Relaxed point defects in LiB3O5 (Pna21)

Each is one defect in a periodic cell, named by the atoms that it adds and removes. Nearby atoms may have rearranged, and its site needn't be the most stable one. Unless it was free, the lattice is the bulk crystal's, which may come from another functional.

One interstitial H atom (B24HLi8O40, charge +1), loosely relaxed in r2SCAN:
73
Lattice="0 -7.3447 -5.1894 0 7.3447 -5.1894 8.3823 0 -5.1894" pbc="T T T"
O 6.187 0.661 -13.618
B 8.354 -2.443 -13.009
O 7.982 -1.444 -12.088
B 6.738 3.255 -11.966
Li 6.602 0.51 -11.689
O 7.425 -5.203 -11.226
O 3.197 1.525 -11.193
O 7.37 2.177 -11.156
O 6.444 -2.994 -11.033
B 7.149 -1.841 -11.03
O 2.203 -0.672 -11.045
O 6.354 4.35 -11.046
O 4.997 0.105 -10.476
B 4.248 1.246 -10.384
O 2.871 -2.769 -10.052
O 7.082 -0.881 -10.05
O 7.05 6.43 -10.035
Li 0.631 -0.575 -9.883
Li 4.902 -3.151 -9.752
Li 4.928 4.163 -9.661
O 4.741 -5.108 -9.533
O 0.492 1.416 -9.488
B 5.856 -0.411 -9.382
O 4.647 2.189 -9.442
O 5.175 -1.504 -8.666
O 1.013 -2.131 -8.646
O 5.179 5.833 -8.633
B 5.528 -5.497 -8.456
B 1.282 1.824 -8.454
O 2.034 -4.329 -8.445
O 6.205 0.668 -8.434
B 5.516 1.84 -8.407
O 2.003 2.95 -8.407
O 7.679 -3.67 -7.808
B 8.328 -2.487 -7.791
B 4.14 -1.233 -7.819
O 3.491 -0.041 -7.815
O 7.711 3.719 -7.829
B 4.123 6.14 -7.826
O 5.524 -4.617 -7.407
H 0.691 0.113 -7.384
O 1.327 0.884 -7.365
O 5.564 2.773 -7.413
Li 3.509 -4.178 -7.106
Li 7.704 0.501 -7.127
Li 3.533 3.188 -7.106
O 3.737 -2.207 -6.903
O 7.912 -1.488 -6.903
O 3.716 5.15 -6.928
B 2.569 -6.92 -6.787
B 6.796 3.259 -6.791
B 2.675 0.382 -6.717
O 3.243 1.519 -6.032
B 7.059 -1.838 -5.854
B 2.887 5.502 -5.866
B 2.922 -1.871 -5.824
O 2.247 -0.679 -5.812
B 0.087 -4.925 -5.216
O 0.745 -3.753 -5.212
O 4.928 0.046 -5.241
B 4.317 1.241 -5.219
B 0.069 2.467 -5.183
O 0.722 3.645 -5.239
O 2.878 -2.791 -4.819
Li 0.766 -0.489 -4.418
O 0.493 1.479 -4.291
B 1.652 -3.28 -4.183
B 5.839 -0.421 -4.198
B 1.658 4.094 -4.209
O 1.007 -2.195 -3.414
B 1.33 1.855 -3.242
O 3.497 -0.008 -2.638
O 1.355 0.927 -2.236

One interstitial H atom (B24HLi8O40, charge -1), loosely relaxed in r2SCAN:
73
Lattice="0 -7.3447 -5.1894 0 7.3447 -5.1894 8.3823 0 -5.1894" pbc="T T T"
O 6.141 0.612 -13.58
B 8.272 -2.43 -13.046
Li 7.559 0.515 -12.292
O 7.873 -1.468 -12.114
B 6.739 3.248 -11.938
O 3.227 1.465 -11.253
O 6.359 -3.027 -11.098
B 7.057 -1.865 -11.061
O 7.387 2.139 -11.146
O 2.177 -0.699 -11.013
O 6.371 4.347 -10.992
O 4.912 -0.022 -10.436
B 4.285 1.174 -10.449
O 2.857 -2.774 -9.978
O 7.048 -0.975 -10.02
O 7.028 6.431 -9.98
Li 0.655 -0.489 -9.703
Li 4.849 4.154 -9.731
Li 5.076 -3.294 -9.605
O 0.493 1.477 -9.557
O 4.686 2.16 -9.54
O 4.528 -5.171 -9.434
B 5.827 -0.466 -9.391
H 6.646 -4.757 -9.266
B 5.789 -5.344 -8.639
O 0.971 -2.141 -8.632
O 5.178 -1.549 -8.613
O 5.129 5.776 -8.625
O 6.197 0.633 -8.463
B 1.301 1.824 -8.473
B 5.497 1.798 -8.47
O 1.962 -4.335 -8.389
O 1.995 2.993 -8.448
O 7.602 3.749 -7.927
B 4.115 -1.252 -7.804
O 3.484 -0.06 -7.824
B 4.082 6.071 -7.81
O 7.763 -3.634 -7.688
B 8.351 -2.439 -7.72
O 1.325 0.883 -7.483
O 5.509 2.719 -7.462
O 5.569 -4.582 -7.4
Li 3.654 -4.329 -7.307
Li 7.685 0.49 -7.122
Li 3.48 3.13 -7.037
O 3.692 -2.242 -6.913
O 7.887 -1.445 -6.852
B 6.737 3.245 -6.866
O 3.689 5.1 -6.874
B 2.537 -6.971 -6.794
B 2.532 0.39 -6.804
O 7.47 2.162 -6.172
O 3.144 1.469 -6.012
B 2.846 -1.879 -5.868
O 2.139 -0.717 -5.886
B 7.05 -1.827 -5.795
B 2.878 5.478 -5.807
B 0.036 -4.869 -5.236
O 0.632 -3.655 -5.174
O 4.874 0.027 -5.21
B 0.073 2.44 -5.179
O 0.727 3.619 -5.212
B 4.19 1.2 -5.142
O 2.819 -2.773 -4.838
Li 0.698 -0.526 -4.508
O 0.496 1.448 -4.284
B 1.608 -3.239 -4.167
B 1.632 4.087 -4.17
B 5.787 -0.406 -4.14
O 1.01 -2.136 -3.366
B 1.303 1.825 -3.213
O 3.396 -0.119 -2.66
O 1.316 0.894 -2.214

One interstitial H atom (B24HLi8O40, atomic moments summing to 0.7 μB), loosely relaxed in r2SCAN:
73
Lattice="0 -7.3447 -5.1894 0 7.3447 -5.1894 8.3823 0 -5.1894" pbc="T T T"
O 6.173 0.622 -13.606
B 8.287 -2.467 -13.009
Li 7.658 0.48 -12.262
O 7.873 -1.494 -12.094
B 6.73 3.241 -11.949
O 7.43 -5.202 -11.253
O 3.216 1.489 -11.225
O 7.39 2.142 -11.193
O 6.364 -3.039 -11.04
B 7.058 -1.87 -11.03
O 2.167 -0.679 -11.036
O 6.365 4.331 -11.014
O 4.911 -0.001 -10.43
B 4.271 1.187 -10.416
O 2.845 -2.757 -10.012
O 7.045 -0.96 -10.011
O 7.032 6.421 -10.016
Li 4.832 -3.175 -9.728
Li 0.686 -0.514 -9.694
Li 4.867 4.152 -9.697
O 4.615 -5.152 -9.493
O 0.52 1.459 -9.539
O 4.681 2.17 -9.507
B 5.823 -0.454 -9.383
H 6.702 -4.833 -9.191
O 0.964 -2.165 -8.622
O 5.159 -1.542 -8.622
O 5.153 5.804 -8.621
B 5.61 -5.452 -8.517
B 1.321 1.819 -8.455
O 1.994 -4.343 -8.431
O 6.196 0.635 -8.443
B 5.5 1.801 -8.442
O 2.006 2.99 -8.444
O 7.637 3.696 -7.854
O 7.676 -3.654 -7.792
B 8.314 -2.465 -7.787
B 4.105 -1.238 -7.808
O 3.466 -0.05 -7.829
B 4.095 6.104 -7.812
O 5.527 -4.6 -7.404
O 1.32 0.896 -7.446
O 5.515 2.718 -7.426
Li 3.539 -4.223 -7.149
Li 7.688 0.477 -7.113
Li 3.484 3.143 -7.093
O 3.689 -2.223 -6.906
O 7.891 -1.484 -6.888
O 3.691 5.124 -6.896
B 2.545 -6.941 -6.795
B 2.535 0.398 -6.794
B 6.734 3.231 -6.809
O 3.173 1.49 -6.021
O 2.155 -0.694 -5.86
B 2.864 -1.852 -5.847
B 7.058 -1.848 -5.83
B 2.862 5.501 -5.841
B 0.111 -4.9 -5.254
O 0.721 -3.7 -5.239
O 4.888 0.021 -5.227
B 4.226 1.198 -5.197
B 0.069 2.444 -5.204
O 0.714 3.628 -5.231
O 2.855 -2.756 -4.82
Li 0.693 -0.518 -4.5
O 0.489 1.459 -4.304
B 1.64 -3.256 -4.188
B 5.804 -0.44 -4.188
B 1.627 4.086 -4.188
O 0.979 -2.17 -3.417
B 1.308 1.831 -3.24
O 3.438 -0.067 -2.656
O 1.322 0.916 -2.225
